Relaxed crystal structures

CaPbI4 (C2/m), relaxed in r2SCAN+rVV10:
{"group": "C2/m", "cell": {"a": 15.999, "b": 4.51, "c": 7.888, "beta": 119.18}, "sites": [["Ca", "2a", 0, 0, 0], ["Pb", "2d", 0, 0.5, 0.5], ["I", "4i", 0.1311, 0, 0.8072], ["I", "4i", 0.3718, 0, 0.7138]]}

CaPbMgI6 (P312), relaxed in r2SCAN+rVV10:
{"group": "P312", "cell": {"a": 7.657, "c": 6.977}, "sites": [["Ca", "1a", 0, 0, 0], ["Pb", "1c", "1/3", "2/3", 0], ["Mg", "1e", "2/3", "1/3", 0], ["I", "6l", 0.3507, 0.0269, 0.2509]]}

CaPbMgTeO6 (P21), relaxed in r2SCAN+rVV10:
{"group": "P2_1", "cell": {"a": 5.542, "b": 5.561, "c": 7.892, "beta": 90.14}, "sites": [["Ca", "2a", 0.7468, 0.04, -0.0014], ["Pb", "2a", 0.7586, 0.9909, 0.4983], ["Mg", "2a", 0.7476, 0.5053, 0.7544], ["Te", "2a", 0.2484, 0.001, 0.7591], ["O", "2a", 0.8268, 0.4808, 0.0058], ["O", "2a", 0.7001, 0.5013, 0.4844], ["O", "2a", 0.4532, 0.2744, 0.7963], ["O", "2a", 0.4792, 0.2931, 0.2023], ["O", "2a", 0.0467, 0.7213, 0.7291], ["O", "2a", 0.0291, 0.7051, 0.2703]]}

CaPb2O2Br2 (C2/m), relaxed in r2SCAN+rVV10:
{"group": "C2/m", "cell": {"a": 12.817, "b": 3.897, "c": 8.104, "beta": 124.69}, "sites": [["Ca", "2a", 0, 0, 0], ["Pb", "4i", 0.8155, 0, 0.2252], ["O", "4i", 0.1964, 0, 0.066], ["Br", "4i", 0.5749, 0, 0.3114]]}

CaPbMgWO6 (P21), relaxed in r2SCAN+rVV10:
{"group": "P2_1", "cell": {"a": 5.519, "b": 5.558, "c": 7.851, "beta": 90.12}, "sites": [["Ca", "2a", 0.7469, 0.04, -0.0016], ["Pb", "2a", 0.7588, 0.9843, 0.4991], ["Mg", "2a", 0.7495, 0.5009, 0.7517], ["W", "2a", 0.2505, -0.0017, 0.7611], ["O", "2a", 0.8296, 0.4752, 0.0053], ["O", "2a", 0.6959, 0.5011, 0.4845], ["O", "2a", 0.4529, 0.2721, 0.7981], ["O", "2a", 0.4751, 0.2924, 0.2015], ["O", "2a", 0.0504, 0.7153, 0.7268], ["O", "2a", 0.0292, 0.6995, 0.2715]]}

CaPb2WO6 (P21/c), relaxed in r2SCAN+rVV10:
{"group": "P2_1/n", "cell": {"a": 5.832, "b": 5.823, "c": 8.221, "beta": 89.99}, "sites": [["Ca", "2c", 0, 0.5, 0], ["W", "2b", 0.5, 0, 0], ["Pb", "4e", 0.9934, 0.0288, 0.2522], ["O", "4e", 0.0845, 0.4828, 0.2738], ["O", "4e", 0.6798, 0.2721, 0.0428], ["O", "4e", 0.7362, 0.3113, 0.4557]]}

Ca2Pb2Mg2WTeO12 (P1), relaxed in r2SCAN+rVV10:
{"group": "P1", "cell": {"a": 5.532, "b": 5.56, "c": 7.871, "alpha": 90.15, "beta": 90.14, "gamma": 90}, "sites": [["Ca", "1a", 0.7468, 0.04, 0.9985], ["Ca", "1a", 0.253, 0.5435, 0.0011], ["Pb", "1a", 0.7539, 0.9895, 0.5028], ["Pb", "1a", 0.236, 0.4908, 0.5055], ["Mg", "1a", 0.7462, 0.5054, 0.7566], ["Mg", "1a", 0.2496, 0.0053, 0.2509], ["W", "1a", 0.2468, 1.0032, 0.7627], ["Te", "1a", 0.7478, 0.5005, 0.242], ["O", "1a", 0.8305, 0.4785, 0.0077], ["O", "1a", 0.1749, 0.9828, 0.9969], ["O", "1a", 0.6899, 0.5042, 0.4854], ["O", "1a", 0.2947, 0.0026, 0.5167], ["O", "1a", 0.4506, 0.2763, 0.795], ["O", "1a", 0.5443, 0.7743, 0.2004], ["O", "1a", 0.4752, 0.2936, 0.1994], ["O", "1a", 0.5202, 0.7953, 0.796], ["O", "1a", 0.0435, 0.7219, 0.7319], ["O", "1a", 0.9471, 0.2197, 0.2759], ["O", "1a", 0.0251, 0.7045, 0.2747], ["O", "1a", 0.9675, 0.2051, 0.7327]]}

CaPbMgWO6 (Pc), relaxed in r2SCAN+rVV10:
{"group": "Pn", "cell": {"a": 5.532, "b": 5.582, "c": 7.809, "beta": 90.08}, "sites": [["Mg", "2a", 0, 0.2554, 0], ["W", "2a", 0.5007, 0.7437, 0.0028], ["Ca", "2a", 0.9904, 0.7994, 0.2495], ["Pb", "2a", 0.0044, 0.7404, 0.7502], ["O", "2a", 0.0579, 0.2289, 0.261], ["O", "2a", 0.9161, 0.2582, 0.7408], ["O", "2a", 0.7153, 0.0177, 0.0352], ["O", "2a", 0.3069, 0.4692, 0.9581], ["O", "2a", 0.7355, 0.0331, 0.4706], ["O", "2a", 0.2809, 0.4477, 0.544]]}

CaPbZnWO6 (Pc), relaxed in r2SCAN+rVV10:
{"group": "Pn", "cell": {"a": 5.545, "b": 5.608, "c": 7.805, "beta": 90.01}, "sites": [["Zn", "2a", 0, 0.2572, 0], ["W", "2a", 0.5017, 0.743, 0.0037], ["Ca", "2a", 0.9902, 0.8042, 0.2493], ["Pb", "2a", 0.0056, 0.7373, 0.7508], ["O", "2a", 0.0638, 0.2267, 0.2624], ["O", "2a", 0.9118, 0.2605, 0.7408], ["O", "2a", 0.7128, 0.0178, 0.0389], ["O", "2a", 0.3146, 0.467, 0.9562], ["O", "2a", 0.736, 0.0374, 0.4694], ["O", "2a", 0.2838, 0.4435, 0.5472]]}

Ca4Pb4Mg4W3TeO24 (P1), relaxed in r2SCAN+rVV10:
{"group": "P1", "cell": {"a": 11.075, "b": 7.862, "c": 9.578, "alpha": 65.96, "beta": 54.73, "gamma": 45.24}, "sites": [["Ca", "1a", 0.4707, 0.7994, 0.2495], ["Ca", "1a", 0.974, 0.7988, 0.252], ["Ca", "1a", 0.2743, 0.2013, 0.7468], ["Ca", "1a", 0.7706, 0.2078, 0.7469], ["Pb", "1a", 0.2622, 0.7404, 0.7491], ["Pb", "1a", 0.7604, 0.739, 0.7482], ["Pb", "1a", 0.4945, 0.264, 0.2529], ["Pb", "1a", 0.999, 0.2628, 0.247], ["Mg", "1a", 0.3737, 0.2568, -0.0008], ["Mg", "1a", 0.8743, 0.2573, -0.0002], ["Mg", "1a", 0.129, 0.7457, 0.5004], ["Mg", "1a", 0.6311, 0.7455, 0.4983], ["W", "1a", 0.379, 0.7451, 0.0024], ["W", "1a", 0.1233, 0.2557, 0.502], ["W", "1a", 0.6237, 0.2564, 0.502], ["Te", "1a", 0.8784, 0.7477, 0.0021], ["O", "1a", 0.2842, 0.2308, 0.2599], ["O", "1a", 0.7846, 0.2297, 0.2605], ["O", "1a", 0.0165, 0.7759, 0.7614], ["O", "1a", 0.5146, 0.7695, 0.7603], ["O", "1a", 0.4627, 0.2584, 0.7406], ["O", "1a", 0.9626, 0.258, 0.7409], ["O", "1a", 0.2199, 0.7429, 0.2408], ["O", "1a", 0.7186, 0.7395, 0.2396], ["O", "1a", 0.3373, 0.0153, 0.0332], ["O", "1a", 0.8291, 0.019, 0.0394], ["O", "1a", 0.3535, 0.9839, 0.5312], ["O", "1a", 0.8519, 0.9833, 0.5337], ["O", "1a", 0.4391, 0.4711, 0.9596], ["O", "1a", 0.9459, 0.4675, 0.956], ["O", "1a", 0.4098, 0.5314, 0.4599], ["O", "1a", 0.9104, 0.5301, 0.4591], ["O", "1a", 0.1179, 0.0325, 0.4726], ["O", "1a", 0.6174, 0.0337, 0.4722], ["O", "1a", 0.1501, 0.9702, 0.9719], ["O", "1a", 0.6539, 0.9644, 0.9671], ["O", "1a", 0.1462, 0.4496, 0.5423], ["O", "1a", 0.6482, 0.449, 0.5407], ["O", "1a", 0.0928, 0.5526, 0.0475], ["O", "1a", 0.5954, 0.5495, 0.0428]]}

CaPb2O2Br2 (C2/m), relaxed in r2SCAN:
{"group": "C2/m", "cell": {"a": 12.913, "b": 3.923, "c": 8.137, "beta": 122.47}, "sites": [["Ca", "2a", 0, 0, 0], ["Pb", "4i", 0.8076, 0, 0.2177], ["O", "4i", 0.1939, 0, 0.063], ["Br", "4i", 0.5662, 0, 0.3032]]}

CaPb2O2Br2 (Pnma), relaxed in r2SCAN+rVV10:
{"group": "Pnma", "cell": {"a": 11.725, "b": 5.859, "c": 9.745}, "sites": [["Ca", "4c", 0.9602, 0.25, 0.708], ["Pb", "4c", 0.9137, 0.25, 0.0647], ["Pb", "4c", 0.2066, 0.25, 0.1432], ["O", "8d", 0.0678, 0.0008, 0.1226], ["Br", "4c", 1.0877, 0.25, 0.4388], ["Br", "4c", 0.2064, 0.25, 0.8169]]}

CaPb2O2Br2 (Pnma), relaxed in r2SCAN+rVV10:
{"group": "Pnma", "cell": {"a": 12.699, "b": 5.913, "c": 10.069}, "sites": [["Ca", "4c", 0.9414, 0.25, 0.0692], ["Pb", "4c", 0.9533, 0.25, 0.7228], ["Pb", "4c", 0.196, 0.25, 0.1488], ["O", "8d", 0.076, -0.0068, 0.1071], ["Br", "4c", 0.9645, 0.25, 0.3706], ["Br", "4c", 0.206, 0.25, 0.844]]}
